Relaxed surfaces of PdAu5Cu3Pt6Ru6 (Cm)

Miller indices refer to the conventional cell with roughly a = 4.8 Å, b = 8.3 Å, c = 15.7 Å, beta = 95.8°. A slab's termination, or an adsorbate's site, needn't be the most stable one. Unless it was free, the lattice is the bulk crystal's, which may come from another functional.

A (001) slab (5 Au, 3 Cu, 1 Pd, 6 Pt and 6 Ru atoms), relaxed in r2SCAN with the first 12 atoms held:
21
Lattice="4.7915 0 0 2.3957 4.151 0 0 0 27.5643" pbc="T T F"
Au 1.602 0 5.96
Au 3.999 1.383 5.961
Au 1.604 2.768 5.961
Cu 3.201 0 8.129
Cu 0.806 1.384 8.128
Cu 3.202 2.767 8.128
Pt 0.007 0 10.218
Pt 2.403 1.384 10.22
Pt 4.799 2.767 10.22
Ru 1.604 0 12.477
Ru 3.999 1.386 12.477
Ru 1.603 2.765 12.477
Ru 4.787 0 14.466
Ru 2.407 1.375 14.467
Ru 4.802 2.776 14.467
Pt 1.601 0 16.686
Pt 3.999 1.385 16.687
Pt 1.604 2.766 16.687
Pd 3.2 0 19.01
Au 0.804 1.383 19.168
Au 3.2 2.768 19.168

A (001) slab with H added as an adsorbate (15 Au, 9 Cu, 1 H, 3 Pd, 18 Pt and 18 Ru atoms), relaxed in r2SCAN with the first 36 atoms held:
64
Lattice="7.1872 4.151 0 -7.1872 4.151 0 0 0 27.5643" pbc="T T F"
Au -0.792 1.383 5.961
Au -3.188 2.768 5.961
Au 1.604 2.768 5.961
Au -5.585 4.151 5.96
Au -0.793 4.151 5.96
Au 3.998 4.151 5.96
Au -3.188 5.534 5.961
Au 1.604 5.534 5.961
Au -0.792 6.919 5.961
Cu 0.806 1.384 8.128
Cu -1.59 2.767 8.128
Cu 3.202 2.767 8.128
Cu -3.987 4.151 8.129
Cu 0.805 4.151 8.129
Cu 5.596 4.151 8.129
Cu -1.59 5.535 8.128
Cu 3.202 5.535 8.128
Cu 0.806 6.918 8.128
Pt -2.389 1.384 10.22
Pt -4.784 2.767 10.22
Pt 0.007 2.767 10.22
Pt -7.18 4.151 10.218
Pt -2.389 4.151 10.218
Pt 2.403 4.151 10.218
Pt -4.784 5.535 10.22
Pt 0.007 5.535 10.22
Pt -2.389 6.918 10.22
Ru -0.793 1.386 12.477
Ru -3.188 2.765 12.477
Ru 1.603 2.765 12.477
Ru -5.583 4.151 12.477
Ru -0.791 4.151 12.477
Ru 4 4.151 12.477
Ru -3.188 5.537 12.477
Ru 1.603 5.537 12.477
Ru -0.793 6.916 12.477
Ru -4.782 2.768 14.459
Ru 0.017 2.774 14.46
Ru 4.801 2.781 14.458
Ru -2.398 4.151 14.458
Ru 2.391 4.151 14.452
Ru 7.184 4.151 14.461
Ru -4.782 5.534 14.459
Ru 0.017 5.528 14.46
Ru 4.801 5.521 14.458
Pt -0.788 1.383 16.685
Pt -3.186 2.765 16.679
Pt 1.603 2.76 16.696
Pt -5.584 4.151 16.68
Pt -0.791 4.151 16.683
Pt 4.008 4.151 16.693
Pt -3.186 5.537 16.679
Pt 1.603 5.542 16.696
Pt -0.788 6.919 16.685
Pd -3.982 4.151 18.993
Pd 0.809 4.151 19.01
Pd 5.595 4.151 19.058
Au 0.825 1.42 19.219
Au -1.595 2.774 19.156
Au 3.205 2.769 19.159
Au -1.595 5.528 19.156
Au 3.205 5.533 19.159
Au 0.825 6.882 19.219
H 7.072 4.151 20.007

A (001) slab with H added as an adsorbate (15 Au, 9 Cu, 1 H, 3 Pd, 18 Pt and 18 Ru atoms), relaxed in r2SCAN with the first 36 atoms held:
64
Lattice="7.1872 4.151 0 -7.1872 4.151 0 0 0 27.5643" pbc="T T F"
Au -0.792 1.383 5.961
Au -3.188 2.768 5.961
Au 1.604 2.768 5.961
Au -5.585 4.151 5.96
Au -0.793 4.151 5.96
Au 3.998 4.151 5.96
Au -3.188 5.534 5.961
Au 1.604 5.534 5.961
Au -0.792 6.919 5.961
Cu 0.806 1.384 8.128
Cu -1.59 2.767 8.128
Cu 3.202 2.767 8.128
Cu -3.987 4.151 8.129
Cu 0.805 4.151 8.129
Cu 5.596 4.151 8.129
Cu -1.59 5.535 8.128
Cu 3.202 5.535 8.128
Cu 0.806 6.918 8.128
Pt -2.389 1.384 10.22
Pt -4.784 2.767 10.22
Pt 0.007 2.767 10.22
Pt -7.18 4.151 10.218
Pt -2.389 4.151 10.218
Pt 2.403 4.151 10.218
Pt -4.784 5.535 10.22
Pt 0.007 5.535 10.22
Pt -2.389 6.918 10.22
Ru -0.793 1.386 12.477
Ru -3.188 2.765 12.477
Ru 1.603 2.765 12.477
Ru -5.583 4.151 12.477
Ru -0.791 4.151 12.477
Ru 4 4.151 12.477
Ru -3.188 5.537 12.477
Ru 1.603 5.537 12.477
Ru -0.793 6.916 12.477
Ru -4.784 2.769 14.456
Ru 0.01 2.773 14.463
Ru 4.804 2.778 14.46
Ru -2.398 4.151 14.459
Ru 2.389 4.157 14.453
Ru 7.184 4.152 14.459
Ru -4.781 5.527 14.46
Ru 0.018 5.527 14.454
Ru 4.803 5.527 14.46
Pt -0.791 1.387 16.681
Pt -3.183 2.769 16.687
Pt 1.601 2.764 16.693
Pt -0.794 4.147 16.693
Pt -5.585 4.157 16.687
Pt 4.002 4.155 16.686
Pt -3.184 5.541 16.679
Pt 1.606 5.538 16.682
Pt -0.79 6.923 16.686
Pd -3.97 4.179 18.998
Pd 0.822 4.18 19.007
Pd 5.616 4.185 19.056
Au 0.852 1.408 19.24
Au -1.593 2.82 19.239
Au 3.217 2.792 19.152
Au -1.577 5.561 19.152
Au 3.206 5.558 19.16
Au 0.823 6.934 19.16
H -0.851 1.278 20.048

A (001) slab with H added as an adsorbate (15 Au, 9 Cu, 1 H, 3 Pd, 18 Pt and 18 Ru atoms), relaxed in r2SCAN with the first 36 atoms held:
64
Lattice="7.1872 4.151 0 -7.1872 4.151 0 0 0 27.5643" pbc="T T F"
Au -0.792 1.383 5.961
Au -3.188 2.768 5.961
Au 1.604 2.768 5.961
Au -5.585 4.151 5.96
Au -0.793 4.151 5.96
Au 3.998 4.151 5.96
Au -3.188 5.534 5.961
Au 1.604 5.534 5.961
Au -0.792 6.919 5.961
Cu 0.806 1.384 8.128
Cu -1.59 2.767 8.128
Cu 3.202 2.767 8.128
Cu -3.987 4.151 8.129
Cu 0.805 4.151 8.129
Cu 5.596 4.151 8.129
Cu -1.59 5.535 8.128
Cu 3.202 5.535 8.128
Cu 0.806 6.918 8.128
Pt -2.389 1.384 10.22
Pt -4.784 2.767 10.22
Pt 0.007 2.767 10.22
Pt -7.18 4.151 10.218
Pt -2.389 4.151 10.218
Pt 2.403 4.151 10.218
Pt -4.784 5.535 10.22
Pt 0.007 5.535 10.22
Pt -2.389 6.918 10.22
Ru -0.793 1.386 12.477
Ru -3.188 2.765 12.477
Ru 1.603 2.765 12.477
Ru -5.583 4.151 12.477
Ru -0.791 4.151 12.477
Ru 4 4.151 12.477
Ru -3.188 5.537 12.477
Ru 1.603 5.537 12.477
Ru -0.793 6.916 12.477
Ru -4.78 2.777 14.463
Ru 0.008 2.771 14.461
Ru 4.805 2.78 14.452
Ru -2.401 4.151 14.462
Ru 2.398 4.151 14.46
Ru 7.178 4.151 14.451
Ru -4.78 5.525 14.463
Ru 0.008 5.531 14.461
Ru 4.805 5.522 14.452
Pt -0.792 1.385 16.686
Pt -3.191 2.771 16.69
Pt 1.604 2.766 16.687
Pt -5.58 4.151 16.69
Pt -0.795 4.151 16.687
Pt 3.997 4.151 16.686
Pt -3.191 5.531 16.69
Pt 1.604 5.536 16.687
Pt -0.792 6.916 16.686
Pd 0.804 4.151 19.012
Pd 5.596 4.151 19.008
Pd -3.987 4.151 19.093
Au 0.802 1.384 19.174
Au -1.59 2.766 19.174
Au 3.201 2.769 19.175
Au -1.59 5.536 19.174
Au 3.201 5.533 19.175
Au 0.802 6.918 19.174
H -3.987 4.151 20.626

A (001) slab with O2H added as an adsorbate (15 Au, 9 Cu, 1 H, 2 O, 3 Pd, 18 Pt and 18 Ru atoms), relaxed in r2SCAN with the first 36 atoms held:
66
Lattice="7.1872 4.151 0 -7.1872 4.151 0 0 0 27.5643" pbc="T T F"
Au -0.792 1.383 5.961
Au -3.188 2.768 5.961
Au 1.604 2.768 5.961
Au -5.585 4.151 5.96
Au -0.793 4.151 5.96
Au 3.998 4.151 5.96
Au -3.188 5.534 5.961
Au 1.604 5.534 5.961
Au -0.792 6.919 5.961
Cu 0.806 1.384 8.128
Cu -1.59 2.767 8.128
Cu 3.202 2.767 8.128
Cu -3.987 4.151 8.129
Cu 0.805 4.151 8.129
Cu 5.596 4.151 8.129
Cu -1.59 5.535 8.128
Cu 3.202 5.535 8.128
Cu 0.806 6.918 8.128
Pt -2.389 1.384 10.22
Pt -4.784 2.767 10.22
Pt 0.007 2.767 10.22
Pt -7.18 4.151 10.218
Pt -2.389 4.151 10.218
Pt 2.403 4.151 10.218
Pt -4.784 5.535 10.22
Pt 0.007 5.535 10.22
Pt -2.389 6.918 10.22
Ru -0.793 1.386 12.477
Ru -3.188 2.765 12.477
Ru 1.603 2.765 12.477
Ru -5.583 4.151 12.477
Ru -0.791 4.151 12.477
Ru 4 4.151 12.477
Ru -3.188 5.537 12.477
Ru 1.603 5.537 12.477
Ru -0.793 6.916 12.477
Ru -4.781 2.775 14.46
Ru 0.011 2.774 14.455
Ru 4.807 2.78 14.464
Ru -2.395 4.15 14.458
Ru 2.393 4.149 14.456
Ru 7.18 4.149 14.461
Ru -4.782 5.528 14.459
Ru 0.009 5.529 14.456
Ru 4.805 5.522 14.464
Pt -0.798 1.371 16.708
Pt -3.186 2.765 16.68
Pt 1.605 2.766 16.672
Pt -0.791 4.15 16.672
Pt 4.011 4.15 16.705
Pt -5.585 4.151 16.682
Pt -3.186 5.535 16.679
Pt 1.606 5.533 16.673
Pt -0.795 6.925 16.705
Pd -3.983 4.15 19.011
Pd 0.808 4.15 18.998
Au 0.816 1.388 19.147
Au -1.59 2.782 19.141
Au 3.196 2.763 19.146
Au 0.819 6.91 19.141
Pd 5.599 4.148 19.166
Au -1.587 5.527 19.151
Au 3.2 5.537 19.155
O 5.554 4.047 21.164
O -0.596 0.657 21.737
H -1.027 1.514 21.891

A (001) slab with O2H added as an adsorbate (15 Au, 9 Cu, 1 H, 2 O, 3 Pd, 18 Pt and 18 Ru atoms), relaxed in r2SCAN with the first 36 atoms held:
66
Lattice="7.1872 4.151 0 -7.1872 4.151 0 0 0 27.5643" pbc="T T F"
Au -0.792 1.383 5.961
Au -3.188 2.768 5.961
Au 1.604 2.768 5.961
Au -5.585 4.151 5.96
Au -0.793 4.151 5.96
Au 3.998 4.151 5.96
Au -3.188 5.534 5.961
Au 1.604 5.534 5.961
Au -0.792 6.919 5.961
Cu 0.806 1.384 8.128
Cu -1.59 2.767 8.128
Cu 3.202 2.767 8.128
Cu -3.987 4.151 8.129
Cu 0.805 4.151 8.129
Cu 5.596 4.151 8.129
Cu -1.59 5.535 8.128
Cu 3.202 5.535 8.128
Cu 0.806 6.918 8.128
Pt -2.389 1.384 10.22
Pt -4.784 2.767 10.22
Pt 0.007 2.767 10.22
Pt -7.18 4.151 10.218
Pt -2.389 4.151 10.218
Pt 2.403 4.151 10.218
Pt -4.784 5.535 10.22
Pt 0.007 5.535 10.22
Pt -2.389 6.918 10.22
Ru -0.793 1.386 12.477
Ru -3.188 2.765 12.477
Ru 1.603 2.765 12.477
Ru -5.583 4.151 12.477
Ru -0.791 4.151 12.477
Ru 4 4.151 12.477
Ru -3.188 5.537 12.477
Ru 1.603 5.537 12.477
Ru -0.793 6.916 12.477
Ru -2.384 1.38 14.459
Ru -4.781 2.776 14.457
Ru 0.003 2.778 14.461
Ru -2.395 4.15 14.469
Ru 2.391 4.154 14.453
Ru -4.777 5.52 14.461
Ru 0.013 5.525 14.459
Ru -2.382 6.925 14.458
Ru -0.002 8.3 14.454
Pt -0.795 1.383 16.669
Pt -3.182 2.773 16.668
Pt 1.605 2.766 16.674
Pt -5.582 4.145 16.672
Pt 3.996 4.149 16.675
Pt -0.781 4.152 16.696
Pt 1.6 5.528 16.686
Pt -3.193 5.556 16.71
Pt -0.79 6.914 16.676
Pd -3.981 4.112 19.002
Pd 5.604 4.122 18.989
Au 0.79 1.327 19.101
Au 3.206 2.722 19.145
Pd 0.798 4.12 19.057
Au 3.218 5.532 19.098
Au -1.586 2.739 19.173
Au -1.578 5.501 19.169
Au 0.808 6.887 19.161
O 2.788 3.215 21.189
O 1.48 3.811 21.265
H 0.941 3.068 21.583
